Relaxed point defects in SnSiTi2Ru4 (P4/mmm)

Each is one defect in a periodic cell, named by the atoms that it adds and removes. Nearby atoms may have rearranged, and its site needn't be the most stable one. Unless it was free, the lattice is the bulk crystal's, which may come from another functional.

One interstitial Sn atom (Ru32Si8Sn9Ti16, charge -4, atomic moments summing to 2 μB), loosely relaxed in r2SCAN:
65
Lattice="0 8.6203 -6.1418 8.6203 0 -6.1418 -8.6203 0 -6.1418" pbc="T T T"
Ti -0.05 8.58 -15.441
Si 2.139 6.367 -15.236
Ru -0.014 6.458 -13.902
Ru -2.195 8.586 -13.92
Ru 2.13 8.585 -13.912
Sn -0.017 4.303 -12.314
Ti -2.171 6.474 -12.314
Ti 2.145 6.476 -12.305
Ru -4.278 2.158 -10.663
Ru -0.309 2.221 -10.736
Ru 6.491 4.337 -10.72
Ru -2.178 4.357 -10.703
Ru 2.162 4.408 -10.748
Ru -4.189 6.409 -10.678
Ru 8.503 6.418 -10.704
Ru -0.011 6.469 -10.709
Ru 4.318 6.465 -10.729
Ru -6.419 7.974 -10.703
Ru -2.148 8.609 -10.702
Ru 2.144 8.563 -10.687
Ru 6.435 8.595 -10.73
Ru -6.487 4.349 -10.626
Sn 2.11 1.786 -10.215
Ti 4.346 4.355 -9.271
Si 2.162 6.484 -9.296
Si 6.454 6.469 -9.251
Ti -4.302 8.601 -9.288
Si -2.204 2.149 -9.238
Ti -4.283 4.334 -9.234
Ti -0.015 4.314 -9.247
Ti 8.575 4.338 -9.24
Si -2.152 6.463 -9.238
Ti -0.035 8.59 -9.235
Ti 4.331 8.59 -9.249
Si 2.078 2.307 -7.977
Ru 2.148 8.607 -7.864
Ru -4.274 2.139 -7.812
Ru -0.189 2.108 -7.778
Ru 4.386 2.177 -7.761
Ru -6.474 4.333 -7.781
Ru -2.153 4.329 -7.778
Ru 6.452 4.34 -7.783
Ru 2.204 4.516 -7.839
Ru -4.312 6.467 -7.754
Ru -0.031 6.475 -7.784
Ru 4.356 6.492 -7.79
Ru -2.156 8.614 -7.768
Ti -6.473 2.129 -6.569
Ti 2.157 6.429 -6.255
Sn -0.014 0.008 -6.168
Sn 4.284 0.017 -6.175
Ti -2.153 2.151 -6.173
Ti 6.421 2.163 -6.196
Sn -4.304 4.297 -6.188
Sn 0.032 4.285 -6.185
Sn 4.283 4.319 -6.153
Ti -2.143 6.465 -6.165
Sn -8.56 0.013 -6.123
Sn -4.361 0.01 -6.134
Ti 2.137 2.166 -5.716
Ru -4.076 2.241 -4.562
Ru -0.055 2.155 -4.508
Si -2.153 2.166 -3.084
Si 2.145 2.158 -3.088
Ru -0.061 2.141 -1.661

One interstitial Sn atom (Ru32Si8Sn9Ti16, charge +3, atomic moments summing to 0.9 μB), loosely relaxed in r2SCAN:
65
Lattice="0 8.6203 -6.1418 8.6203 0 -6.1418 -8.6203 0 -6.1418" pbc="T T T"
Ru -0.019 6.419 -16.83
Ru -2.204 8.604 -16.828
Si -2.082 6.539 -15.358
Ti -0.181 8.439 -15.358
Ru -2.087 4.307 -13.855
Ru -0.017 6.418 -13.886
Ru -4.313 6.535 -13.853
Ru -2.203 8.603 -13.887
Ru 2.143 8.407 -13.805
Sn -0.009 4.301 -12.279
Sn 4.313 4.317 -12.274
Ti 2.146 6.437 -12.263
Sn -4.32 8.612 -12.279
Sn -0.039 8.581 -12.277
Sn 4.299 8.613 -12.296
Ti -2.164 6.458 -12.246
Ru -0.217 2.144 -10.772
Ru -6.477 8.409 -10.771
Ru -4.348 2.151 -10.692
Ru -6.471 4.275 -10.69
Ru -2.185 4.312 -10.679
Ru 2.111 4.411 -10.727
Ru -4.311 6.438 -10.678
Ru -0.028 6.453 -10.667
Ru 4.305 6.536 -10.722
Ru -2.167 8.595 -10.666
Sn 1.66 1.669 -9.217
Si -2.247 2.146 -9.215
Si 3.226 3.219 -9.215
Ti -4.327 4.296 -9.216
Ti -0.08 4.31 -9.216
Ti 4.729 4.737 -9.216
Si -6.476 6.377 -9.217
Si -2.181 6.442 -9.216
Si 2.132 6.521 -9.216
Ti -4.312 8.544 -9.217
Ti -0.012 8.609 -9.216
Ru -2.185 4.311 -7.754
Ru -4.311 6.438 -7.753
Ru -0.027 6.453 -7.766
Ru -2.167 8.593 -7.766
Ru -0.215 2.144 -7.658
Ru 4.415 2.113 -7.702
Ru -4.347 2.151 -7.74
Ru -6.471 4.274 -7.741
Ru 2.11 4.407 -7.703
Ti -6.498 2.124 -6.192
Ti 6.435 2.147 -6.169
Sn -0.01 4.302 -6.152
Sn 4.313 4.316 -6.159
Ti 2.145 6.435 -6.17
Ti -2.164 6.458 -6.187
Sn -0.04 8.581 -6.155
Ti -2.187 2.147 -6.121
Ti 2.122 2.125 -6.099
Ru -4.211 2.112 -4.591
Ru -2.087 4.31 -4.577
Ru 2.133 0.001 -4.544
Ru -0.001 2.133 -4.545
Ti 4.272 0.029 -3.074
Si -2.098 2.134 -3.075
Si 2.138 2.14 -3.074
Ti 0.026 4.273 -3.074
Ru 2.132 0 -1.605
Ru 0 2.133 -1.603

One interstitial Sn atom (Ru32Si8Sn9Ti16, charge -1, atomic moments summing to 1 μB), loosely relaxed in r2SCAN:
65
Lattice="0 8.6203 -6.1418 8.6203 0 -6.1418 -8.6203 0 -6.1418" pbc="T T T"
Ru -2.175 8.603 -16.853
Ti -0.033 8.588 -15.435
Si 2.135 6.371 -15.297
Ru -0.02 6.468 -13.909
Ru 2.154 8.522 -13.912
Ru -2.169 8.613 -13.918
Sn -0.022 4.317 -12.326
Ti -2.17 6.473 -12.316
Ti 2.144 6.471 -12.307
Sn 4.3 8.615 -12.303
Ru -4.279 2.146 -10.661
Ru -0.298 2.234 -10.725
Ru 6.472 4.332 -10.709
Ru -2.179 4.362 -10.708
Ru 2.144 4.429 -10.74
Ru -4.223 6.417 -10.697
Ru 8.512 6.437 -10.697
Ru -0.016 6.479 -10.712
Ru 4.313 6.46 -10.712
Ru -6.434 8.07 -10.739
Ru -2.148 8.61 -10.709
Ru 2.148 8.573 -10.669
Ru -6.487 4.339 -10.647
Sn 2.111 1.872 -10.232
Ti 4.333 4.34 -9.259
Ti -0.048 4.352 -9.263
Si 2.147 6.469 -9.275
Ti -4.292 8.594 -9.287
Si -2.199 2.163 -9.231
Ti -4.283 4.339 -9.238
Ti 8.57 4.343 -9.24
Si -2.164 6.47 -9.243
Si 6.452 6.464 -9.246
Ti -0.041 8.585 -9.232
Ti 4.335 8.584 -9.24
Si 2.158 2.207 -7.982
Ru -4.271 2.14 -7.805
Ru -0.127 2.171 -7.765
Ru 4.423 2.155 -7.753
Ru -6.479 4.336 -7.793
Ru -2.159 4.329 -7.779
Ru 6.446 4.33 -7.782
Ru 2.138 4.437 -7.796
Ru -4.313 6.462 -7.769
Ru -0.029 6.474 -7.781
Ru 4.325 6.464 -7.787
Ru -2.154 8.611 -7.771
Ru 2.153 8.578 -7.835
Ti -6.473 2.141 -6.601
Sn -0.001 0.011 -6.169
Ti -2.146 2.161 -6.178
Ti 6.432 2.161 -6.188
Sn -4.314 4.309 -6.188
Sn -0.007 4.311 -6.154
Sn 4.287 4.304 -6.153
Ti 2.147 6.405 -6.236
Ti -2.155 6.47 -6.161
Sn -8.584 0.016 -6.133
Sn -4.339 0.004 -6.146
Ti 2.144 2.146 -5.707
Ru -4.082 2.225 -4.575
Ru -0.048 2.152 -4.517
Si 2.148 2.149 -3.09
Si -2.142 2.165 -3.095
Ru -0.059 2.145 -1.662

One interstitial Si atom (Ru32Si9Sn8Ti16, charge +2), relaxed in r2SCAN:
65
Lattice="0 8.6203 -6.1418 8.6203 0 -6.1418 -8.6203 0 -6.1418" pbc="T T T"
Ru -0.037 6.45 -16.84
Ru -2.169 8.586 -16.839
Ti -0.039 8.581 -15.378
Ru -0.035 6.45 -13.917
Ru 2.137 8.483 -13.881
Ru -2.169 8.584 -13.919
Sn -0.035 4.293 -12.334
Ti -2.181 6.439 -12.313
Ti 2.129 6.439 -12.307
Sn -4.326 8.584 -12.335
Sn -0.027 8.593 -12.285
Sn 4.293 8.583 -12.281
Ru -4.304 2.125 -10.669
Ru -0.135 2.135 -10.737
Ru -6.495 4.317 -10.668
Ru -2.177 4.294 -10.698
Ru 6.427 4.293 -10.697
Ru 2.121 4.394 -10.734
Ru -4.327 6.442 -10.698
Ru -0.037 6.435 -10.699
Ru 4.293 6.427 -10.699
Ru -6.481 8.484 -10.735
Ru -2.184 8.585 -10.698
Ru 2.132 8.563 -10.668
Si 2.129 2.128 -10.298
Si -2.187 2.128 -9.238
Ti -4.307 4.313 -9.235
Ti -0.045 4.302 -9.237
Ti 4.299 4.298 -9.236
Ti 8.563 4.313 -9.238
Si -6.492 6.431 -9.236
Si -2.181 6.439 -9.236
Si 2.129 6.445 -9.238
Si 6.44 6.439 -9.237
Ti -4.317 8.575 -9.236
Ti -0.056 8.563 -9.236
Ti 4.314 8.563 -9.238
Si 2.13 2.127 -8.18
Ru -4.301 2.125 -7.805
Ru -6.495 4.316 -7.807
Ru -2.177 4.292 -7.775
Ru 6.428 4.292 -7.776
Ru -4.325 6.443 -7.773
Ru -0.035 6.435 -7.775
Ru 4.295 6.427 -7.775
Ru -2.185 8.584 -7.774
Ru 2.132 8.56 -7.806
Ru -0.133 2.136 -7.736
Ru 4.393 2.121 -7.736
Ru 2.12 4.392 -7.739
Ti -6.489 2.129 -6.537
Ti -2.181 2.129 -6.166
Ti 6.439 2.13 -6.165
Sn -4.337 4.284 -6.189
Ti -2.18 6.439 -6.159
Ti 2.13 6.439 -6.166
Sn -0.025 8.593 -6.189
Sn -0.036 4.294 -6.14
Sn 4.284 4.284 -6.143
Ti 2.128 2.13 -5.799
Ru -4.228 2.121 -4.595
Ru -0.061 2.132 -4.528
Si -2.176 2.128 -3.094
Si 2.127 2.127 -3.097
Ru -0.059 2.132 -1.663

One interstitial Si atom (Ru32Si9Sn8Ti16, charge +4), loosely relaxed in r2SCAN:
65
Lattice="0 8.6203 -6.1418 8.6203 0 -6.1418 -8.6203 0 -6.1418" pbc="T T T"
Ru 0.025 6.474 -16.819
Ru -2.192 8.583 -16.828
Si 2.157 6.483 -15.358
Ti -0.125 8.508 -15.358
Ru 0.026 6.474 -13.897
Ru -2.194 8.581 -13.887
Sn -4.318 4.33 -12.285
Sn 0.01 4.332 -12.292
Sn 4.302 4.331 -12.291
Ti -2.156 6.463 -12.286
Ti 2.155 6.463 -12.286
Sn -4.322 8.594 -12.292
Sn 0.007 8.595 -12.284
Sn 4.299 8.594 -12.283
Ru -0.273 2.153 -10.8
Ru -4.338 2.154 -10.691
Ru -6.465 4.308 -10.684
Ru -2.183 4.35 -10.684
Ru 6.502 4.346 -10.687
Ru -4.339 6.471 -10.676
Ru 0.026 6.454 -10.675
Ru 4.284 6.452 -10.677
Ru -2.128 8.579 -10.683
Ru 2.155 8.619 -10.684
Ru 2.155 0.093 -10.646
Ru 2.155 4.22 -10.649
Si -2.304 2.149 -9.217
Si 1.153 2.098 -9.209
Si 3.154 2.189 -9.221
Ti -8.601 4.306 -9.216
Ti -4.327 4.306 -9.216
Ti -0.102 4.393 -9.217
Ti 4.428 4.413 -9.217
Si 2.152 6.441 -9.217
Si -2.154 6.462 -9.216
Si 6.463 6.461 -9.216
Ti -4.205 8.528 -9.216
Ru 2.154 0.087 -7.785
Ru 2.154 4.212 -7.786
Ru -4.337 6.471 -7.757
Ru 0.028 6.454 -7.757
Ru 4.284 6.452 -7.755
Ru -4.338 2.154 -7.742
Ru -6.467 4.307 -7.749
Ru -2.183 4.347 -7.75
Ru 6.501 4.344 -7.747
Ru -2.128 8.577 -7.748
Ru 2.154 8.617 -7.749
Ru -0.278 2.153 -7.63
Ru 4.583 2.153 -7.633
Ti -6.466 2.154 -6.162
Ti -2.156 2.153 -6.144
Ti 2.155 2.153 -6.128
Ti 6.465 2.153 -6.145
Sn 0.011 4.333 -6.141
Ti -2.155 6.463 -6.145
Ti 2.155 6.463 -6.145
Sn 0.007 8.596 -6.147
Ru -4.036 2.153 -4.661
Ru 0.026 2.152 -4.549
Ti 0.016 0 -3.074
Ti 4.289 0 -3.074
Si -2.008 2.155 -3.075
Si 2.154 2.152 -3.075
Ru 0.026 2.152 -1.6

One interstitial Si atom (Ru32Si9Sn8Ti16, charge -2), loosely relaxed in r2SCAN:
65
Lattice="0 8.6203 -6.1418 8.6203 0 -6.1418 -8.6203 0 -6.1418" pbc="T T T"
Ru -0.044 6.464 -16.846
Ru -2.156 8.586 -16.846
Ru 0.005 6.465 -13.922
Ru 2.165 8.552 -13.892
Sn 0.058 0.056 -12.252
Sn -0.02 4.325 -12.327
Ti 2.147 6.442 -12.289
Ti -2.154 6.468 -12.32
Sn -4.298 8.602 -12.326
Sn 4.312 8.603 -12.287
Ru -4.308 2.145 -10.679
Ru 4.315 2.134 -10.68
Ru -0.317 2.299 -10.701
Ru -6.475 4.314 -10.676
Ru 2.131 4.314 -10.681
Ru 6.441 4.296 -10.705
Ru -2.192 4.383 -10.683
Ru -4.234 6.425 -10.683
Ru 4.294 6.44 -10.706
Ru -0.009 6.474 -10.695
Ru -6.32 8.283 -10.698
Ru -2.148 8.615 -10.693
Ru 2.151 8.586 -10.687
Si 1.87 1.852 -10.407
Ti 0.023 0.024 -9.29
Si 2.148 6.447 -9.257
Si -2.2 2.165 -9.211
Ti -4.293 4.327 -9.227
Ti 4.307 4.307 -9.245
Ti 8.583 4.331 -9.248
Ti -0.043 4.351 -9.221
Si -6.458 6.415 -9.203
Si -2.154 6.467 -9.217
Si 6.468 6.467 -9.237
Ti -4.272 8.579 -9.22
Ti -0.027 8.595 -9.228
Ti 4.33 8.584 -9.248
Si 2.232 2.234 -8.347
Ru -2.157 0.002 -7.783
Ru -4.273 2.137 -7.806
Ru -6.484 4.343 -7.806
Ru 6.452 4.327 -7.791
Ru 4.329 6.454 -7.789
Ru 2.15 8.582 -7.833
Ru 4.415 2.15 -7.72
Ru -0.068 2.169 -7.746
Ru -2.173 4.315 -7.747
Ru 2.148 4.415 -7.727
Ru -4.304 6.447 -7.745
Ru -0.008 6.484 -7.749
Ru -2.138 8.612 -7.749
Ti -6.48 2.14 -6.558
Sn -0.002 0 -6.172
Ti 6.454 2.164 -6.168
Sn -4.347 4.273 -6.16
Ti -2.151 6.469 -6.152
Ti 2.161 6.454 -6.172
Ti -2.18 2.149 -6.148
Sn -0.017 4.314 -6.144
Sn 4.31 4.312 -6.146
Ti 2.137 2.138 -5.884
Ru -0.038 2.153 -4.547
Si -2.176 2.151 -3.111
Si 2.151 2.151 -3.128
Ru -0.039 2.151 -1.686

One interstitial Si atom (Ru32Si9Sn8Ti16, charge -4, atomic moments summing to 2 μB), loosely relaxed in r2SCAN:
65
Lattice="0 8.6203 -6.1418 8.6203 0 -6.1418 -8.6203 0 -6.1418" pbc="T T T"
Ru -0.05 6.447 -16.823
Ru -2.174 8.566 -16.819
Ru 0.001 6.459 -13.908
Ru -2.16 8.615 -13.907
Ru 2.177 8.584 -13.911
Sn -0.04 4.304 -12.318
Sn 4.259 4.258 -12.269
Ti -2.179 6.44 -12.318
Ti 2.137 6.445 -12.297
Ti 6.452 6.45 -12.277
Sn -4.315 8.579 -12.316
Sn 4.311 8.585 -12.277
Sn 0.044 0.045 -12.233
Ru 4.3 2.093 -10.686
Ru -0.325 2.282 -10.677
Ru 2.095 4.304 -10.685
Ru 6.432 4.275 -10.688
Ru -2.238 4.363 -10.702
Ru -4.262 6.382 -10.705
Ru 4.271 6.43 -10.687
Ru -0.026 6.471 -10.715
Ru -6.342 8.312 -10.676
Ru -2.147 8.596 -10.714
Ru 2.146 8.57 -10.678
Ru -4.321 2.133 -10.638
Ru -6.485 4.304 -10.641
Si 1.829 1.846 -10.216
Ti 0.011 0.011 -9.261
Si 2.115 6.477 -9.267
Si -2.21 2.154 -9.184
Ti -4.317 4.302 -9.221
Ti 4.258 4.255 -9.193
Ti 8.58 4.313 -9.228
Ti -0.094 4.364 -9.226
Si -6.463 6.412 -9.187
Si -2.174 6.444 -9.227
Si 6.446 6.444 -9.227
Ti -4.253 8.525 -9.228
Ti -0.031 8.587 -9.23
Ti 4.312 8.575 -9.225
Si 2.441 2.424 -8.228
Ru 4.596 1.986 -7.778
Ru -4.297 2.122 -7.768
Ru -0.027 2.173 -7.769
Ru -6.494 4.319 -7.774
Ru 6.445 4.322 -7.777
Ru 1.993 4.581 -7.778
Ru 4.323 6.441 -7.773
Ru -2.111 8.526 -7.751
Ru 2.137 8.584 -7.811
Ru -2.201 4.293 -7.739
Ru -4.322 6.418 -7.738
Ru -0.087 6.507 -7.748
Ti -6.496 2.124 -6.436
Sn 0.014 0.012 -6.184
Ti -2.173 2.135 -6.155
Ti 6.446 2.136 -6.156
Sn 4.228 4.222 -6.219
Ti 2.138 6.444 -6.155
Sn -0.033 4.309 -6.137
Ti 2.149 2.145 -5.869
Ru -0.051 2.146 -4.541
Si -2.138 2.115 -3.127
Si 2.136 2.134 -3.082
Ru -0.026 2.135 -1.673

One interstitial Si atom (Ru32Si9Sn8Ti16, charge -1, atomic moments summing to 1.1 μB), loosely relaxed in r2SCAN:
65
Lattice="0 8.6203 -6.1418 8.6203 0 -6.1418 -8.6203 0 -6.1418" pbc="T T T"
Ru -0.027 6.468 -16.844
Ru -2.153 8.599 -16.843
Ru 0.006 6.47 -13.926
Ru 2.173 8.544 -13.879
Sn 0.056 0.055 -12.257
Sn -0.027 4.329 -12.334
Ti 2.147 6.441 -12.29
Ti -2.154 6.468 -12.322
Sn -4.293 8.594 -12.333
Sn -0.004 8.618 -12.312
Sn 4.317 8.601 -12.281
Ru -4.307 2.145 -10.677
Ru 4.323 2.115 -10.688
Ru -0.305 2.299 -10.7
Ru -6.475 4.316 -10.675
Ru 2.114 4.324 -10.688
Ru 6.435 4.302 -10.702
Ru -2.193 4.383 -10.684
Ru -4.237 6.425 -10.684
Ru 4.299 6.435 -10.703
Ru -0.009 6.473 -10.696
Ru -6.321 8.307 -10.698
Ru -2.148 8.615 -10.694
Ru 2.15 8.586 -10.687
Si 1.883 1.877 -10.415
Ti 0.034 0.035 -9.288
Si 2.148 6.446 -9.255
Si -2.199 2.169 -9.211
Ti -4.293 4.327 -9.226
Ti 4.303 4.302 -9.245
Ti 8.582 4.332 -9.248
Ti -0.051 4.355 -9.217
Si -6.453 6.419 -9.207
Si -2.155 6.465 -9.219
Si 6.471 6.471 -9.236
Ti -4.266 8.571 -9.216
Ti -0.028 8.593 -9.228
Ti 4.33 8.582 -9.248
Si 2.22 2.218 -8.341
Ru -2.152 0.004 -7.786
Ru -4.276 2.136 -7.806
Ru -6.484 4.34 -7.807
Ru 6.449 4.324 -7.792
Ru 4.326 6.449 -7.791
Ru -0.012 6.482 -7.75
Ru -2.139 8.608 -7.751
Ru 2.153 8.574 -7.829
Ru 4.408 2.145 -7.722
Ru -0.075 2.175 -7.735
Ru -2.175 4.315 -7.745
Ru 2.145 4.407 -7.728
Ru -4.305 6.446 -7.742
Ti -6.479 2.14 -6.568
Ti 6.451 2.164 -6.171
Sn -4.349 4.271 -6.158
Ti -2.15 6.47 -6.15
Ti 2.163 6.451 -6.172
Ti -2.18 2.148 -6.148
Sn -0.019 4.319 -6.139
Sn 4.308 4.31 -6.147
Ti 2.137 2.139 -5.881
Ru -0.038 2.152 -4.546
Si -2.176 2.149 -3.11
Si 2.148 2.148 -3.13
Ru -0.045 2.154 -1.685

One interstitial Si atom (Ru32Si9Sn8Ti16, charge -3, atomic moments summing to 1 μB), loosely relaxed in r2SCAN:
65
Lattice="0 8.6203 -6.1418 8.6203 0 -6.1418 -8.6203 0 -6.1418" pbc="T T T"
Ru -0.043 6.451 -16.821
Ru -2.169 8.574 -16.818
Ru 0.002 6.462 -13.909
Ru -2.157 8.617 -13.91
Ru 2.184 8.585 -13.906
Sn -0.045 4.314 -12.322
Sn 4.262 4.258 -12.269
Ti -2.179 6.441 -12.318
Ti 2.137 6.445 -12.297
Ti 6.452 6.449 -12.278
Sn -4.306 8.575 -12.32
Sn 4.316 8.576 -12.273
Sn 0.041 0.041 -12.234
Ru 4.3 2.085 -10.689
Ru -0.306 2.283 -10.688
Ru 2.088 4.302 -10.692
Ru 6.429 4.272 -10.685
Ru -2.235 4.358 -10.705
Ru -4.264 6.383 -10.707
Ru 4.27 6.427 -10.686
Ru -0.025 6.474 -10.713
Ru -6.338 8.324 -10.681
Ru -2.145 8.595 -10.711
Ru 2.145 8.57 -10.675
Ru -4.318 2.13 -10.647
Ru -6.488 4.304 -10.648
Si 1.837 1.847 -10.212
Ti 0.013 0.012 -9.26
Si 2.114 6.473 -9.264
Si -2.203 2.154 -9.192
Ti -4.313 4.305 -9.224
Ti 4.255 4.253 -9.194
Ti 8.577 4.315 -9.227
Ti -0.097 4.368 -9.228
Si -6.462 6.416 -9.19
Si -2.174 6.444 -9.227
Si 6.445 6.444 -9.227
Ti -4.25 8.522 -9.226
Ti -0.036 8.584 -9.226
Ti 4.315 8.573 -9.226
Si 2.434 2.422 -8.23
Ru 4.578 1.985 -7.768
Ru -4.295 2.122 -7.774
Ru -0.028 2.183 -7.767
Ru -6.494 4.319 -7.776
Ru 6.44 4.314 -7.778
Ru 1.99 4.568 -7.773
Ru 4.315 6.437 -7.775
Ru 2.14 8.586 -7.803
Ru -2.202 4.293 -7.742
Ru -4.323 6.416 -7.74
Ru -0.084 6.505 -7.746
Ru -2.114 8.531 -7.748
Ti -6.486 2.132 -6.442
Sn 0.011 0.012 -6.184
Ti -2.173 2.135 -6.155
Ti 6.446 2.136 -6.156
Sn 4.231 4.227 -6.219
Ti 2.138 6.444 -6.155
Sn -0.041 4.313 -6.134
Ti 2.139 2.138 -5.861
Ru -0.053 2.146 -4.535
Si -2.144 2.114 -3.12
Si 2.136 2.134 -3.082
Ru -0.028 2.138 -1.662

One interstitial Si atom (Ru32Si9Sn8Ti16, charge -5, atomic moments summing to 1 μB), relaxed in r2SCAN:
65
Lattice="0 8.6203 -6.1418 8.6203 0 -6.1418 -8.6203 0 -6.1418" pbc="T T T"
Ti -0.002 8.619 -15.406
Ru 0.003 6.452 -13.905
Ru -2.166 8.618 -13.905
Ru 2.158 8.593 -13.926
Sn -0.03 4.304 -12.309
Sn 4.262 4.26 -12.271
Ti -2.176 6.442 -12.313
Ti 2.137 6.446 -12.297
Sn -4.314 8.588 -12.307
Sn 4.3 8.585 -12.286
Sn 0.043 0.045 -12.229
Ru 4.29 2.112 -10.672
Ru -0.338 2.282 -10.683
Ru 2.115 4.295 -10.671
Ru 6.438 4.271 -10.69
Ru -2.24 4.362 -10.704
Ru -4.264 6.381 -10.708
Ru 4.268 6.437 -10.69
Ru 8.559 6.44 -10.686
Ru -0.025 6.472 -10.709
Ru -6.342 8.3 -10.681
Ru -2.147 8.597 -10.708
Ru 2.146 8.569 -10.676
Ru 6.44 8.554 -10.683
Ru -4.326 2.132 -10.642
Ru -6.486 4.3 -10.645
Si 1.811 1.829 -10.202
Si 2.12 6.478 -9.265
Si -2.211 2.149 -9.186
Ti -4.319 4.3 -9.226
Ti 4.271 4.267 -9.191
Ti 8.58 4.313 -9.228
Ti -0.086 4.356 -9.227
Si -6.468 6.411 -9.189
Si -2.174 6.444 -9.227
Si 6.446 6.444 -9.227
Ti -4.26 8.533 -9.227
Ti -0.029 8.589 -9.225
Ti 4.312 8.575 -9.225
Si 2.458 2.441 -8.241
Ru 4.61 1.987 -7.772
Ru -4.295 2.121 -7.77
Ru -0.017 2.155 -7.784
Ru -6.495 4.32 -7.776
Ru 6.452 4.334 -7.771
Ru 1.993 4.593 -7.772
Ru 4.334 6.447 -7.768
Ru 2.138 8.59 -7.806
Ru -2.201 4.291 -7.745
Ru -4.323 6.418 -7.744
Ru -0.085 6.508 -7.745
Ru -2.11 8.528 -7.748
Ti -6.494 2.127 -6.426
Sn 0.012 0.009 -6.182
Ti -2.173 2.135 -6.155
Ti 6.446 2.136 -6.156
Sn 4.229 4.223 -6.223
Ti 2.138 6.445 -6.155
Sn -0.033 4.298 -6.147
Ti -2.17 6.448 -6.139
Ti 2.148 2.143 -5.878
Ru -0.053 2.147 -4.54
Si -2.137 2.119 -3.124
Si 2.136 2.134 -3.082
Ru -0.021 2.136 -1.668

Ti in place of one Ru atom (Ru31Si8Sn8Ti17, charge -2), loosely relaxed in r2SCAN:
64
Lattice="0 8.6203 -6.1418 8.6203 0 -6.1418 -8.6203 0 -6.1418" pbc="T T T"
Ru -0.001 6.47 -16.827
Si 2.159 6.476 -15.358
Ru 0.007 6.466 -13.897
Ru -2.167 8.61 -13.871
Ru 2.162 8.613 -13.874
Sn -4.286 4.307 -12.284
Sn -0.003 4.295 -12.317
Sn 4.295 4.305 -12.289
Ti -6.464 6.474 -12.285
Ti -2.156 6.461 -12.285
Ti 2.156 6.459 -12.282
Ti 6.466 6.476 -12.282
Sn -0.001 8.617 -12.282
Ru -2.145 0 -10.667
Ru 2.138 0.009 -10.659
Ru -4.316 2.156 -10.667
Ti -0.002 2.159 -10.706
Ru 4.313 2.159 -10.667
Ru -6.457 4.321 -10.689
Ru -2.138 4.31 -10.66
Ru 2.144 4.318 -10.667
Ru 6.46 4.321 -10.689
Ru -4.311 6.467 -10.688
Ru -0.001 6.465 -10.686
Ru 4.309 6.468 -10.683
Ru -2.164 8.616 -10.69
Ru 2.161 8.616 -10.689
Ti -0.008 0.015 -9.192
Ti 4.304 0.001 -9.214
Si -2.144 2.156 -9.183
Si 2.145 2.158 -9.18
Ti -4.303 4.313 -9.214
Ti 0.008 4.297 -9.192
Ti 4.302 4.315 -9.221
Si -2.158 6.458 -9.216
Si 2.155 6.466 -9.217
Si 6.466 6.468 -9.216
Ru -4.3 2.154 -7.766
Ru 4.304 2.161 -7.766
Ru -6.46 4.324 -7.784
Ru 6.46 4.319 -7.787
Ru -4.309 6.467 -7.752
Ru -0.003 6.47 -7.756
Ru 4.311 6.468 -7.751
Ru -2.159 8.608 -7.785
Ru 2.16 8.614 -7.788
Ru 0.003 2.158 -7.693
Ru -2.162 4.32 -7.732
Ru 2.168 4.322 -7.729
Ti -6.483 2.158 -6.17
Ti 6.48 2.155 -6.17
Sn -4.334 0.008 -6.143
Sn 4.325 0.009 -6.148
Ti -2.159 2.157 -6.144
Ti 2.159 2.158 -6.143
Sn 0 4.318 -6.141
Ru -0.001 2.158 -4.551
Ti 0 0 -3.089
Ti 4.319 -0.001 -3.079
Si -2.153 2.157 -3.091
Si 2.152 2.156 -3.09
Ti 0 4.315 -3.089
Ru 0.001 2.157 -1.666
Sn 0.002 0.022 -0.032

Ru in place of one Ti atom (Ru33Si8Sn8Ti15, charge -1, atomic moments summing to 3 μB), relaxed in r2SCAN:
64
Lattice="0 8.6203 -6.1418 8.6203 0 -6.1418 -8.6203 0 -6.1418" pbc="T T T"
Ru -0.016 6.476 -16.824
Ru -2.149 8.611 -16.823
Si 2.147 6.461 -15.356
Ti -0.015 8.609 -15.337
Ti 4.305 8.613 -15.336
Ru -0.007 6.448 -13.885
Ru -2.177 8.615 -13.885
Ru 2.148 8.601 -13.864
Sn 0.04 0.044 -12.285
Ti -2.133 2.147 -12.285
Ru 2.147 2.151 -12.285
Sn -4.307 4.318 -12.285
Sn 0.027 4.271 -12.285
Sn 4.255 4.258 -12.285
Ti 2.152 6.43 -12.285
Ti -6.478 6.492 -12.285
Ti -2.161 6.462 -12.285
Sn -0.019 8.605 -12.285
Sn 4.314 8.603 -12.285
Ru -4.306 2.15 -10.707
Ru -6.474 4.322 -10.706
Ru -2.15 4.307 -10.685
Ru 6.443 4.314 -10.681
Ru -0.009 6.448 -10.686
Ru 4.308 6.447 -10.683
Ru -4.318 6.475 -10.686
Ru -2.177 8.617 -10.684
Ru 2.148 8.603 -10.706
Ru 2.148 0.012 -10.6
Ru 0.003 2.152 -10.602
Ru 4.286 2.151 -10.601
Ru 2.146 4.294 -10.601
Si -2.163 2.151 -9.214
Si 6.457 2.151 -9.214
Ti -4.31 4.314 -9.232
Ti -0.011 4.31 -9.194
Ti 4.31 4.314 -9.196
Si -2.163 6.461 -9.22
Si 2.147 6.461 -9.214
Si 6.457 6.462 -9.208
Ti -0.015 8.609 -9.233
Ti 4.305 8.613 -9.234
Si 2.147 2.151 -9.147
Ru -4.33 2.15 -7.827
Ru -6.474 4.29 -7.828
Ru -0.021 2.152 -7.721
Ru 4.316 2.15 -7.722
Ru -2.177 4.312 -7.747
Ru 2.146 4.319 -7.722
Ru 6.471 4.305 -7.744
Ru -4.31 6.447 -7.746
Ru -0.014 6.475 -7.746
Ru 4.304 6.475 -7.742
Ru -2.149 8.609 -7.747
Sn -4.353 0.03 -6.143
Ti -2.195 2.155 -6.143
Ti 2.148 2.152 -6.143
Sn -0.021 4.319 -6.143
Ti -2.162 6.462 -6.143
Ru -0.023 2.152 -4.565
Si 2.147 2.151 -3.139
Ti -0.011 4.31 -3.093
Ru 2.148 0.007 -1.686
Ru 0.008 2.151 -1.685
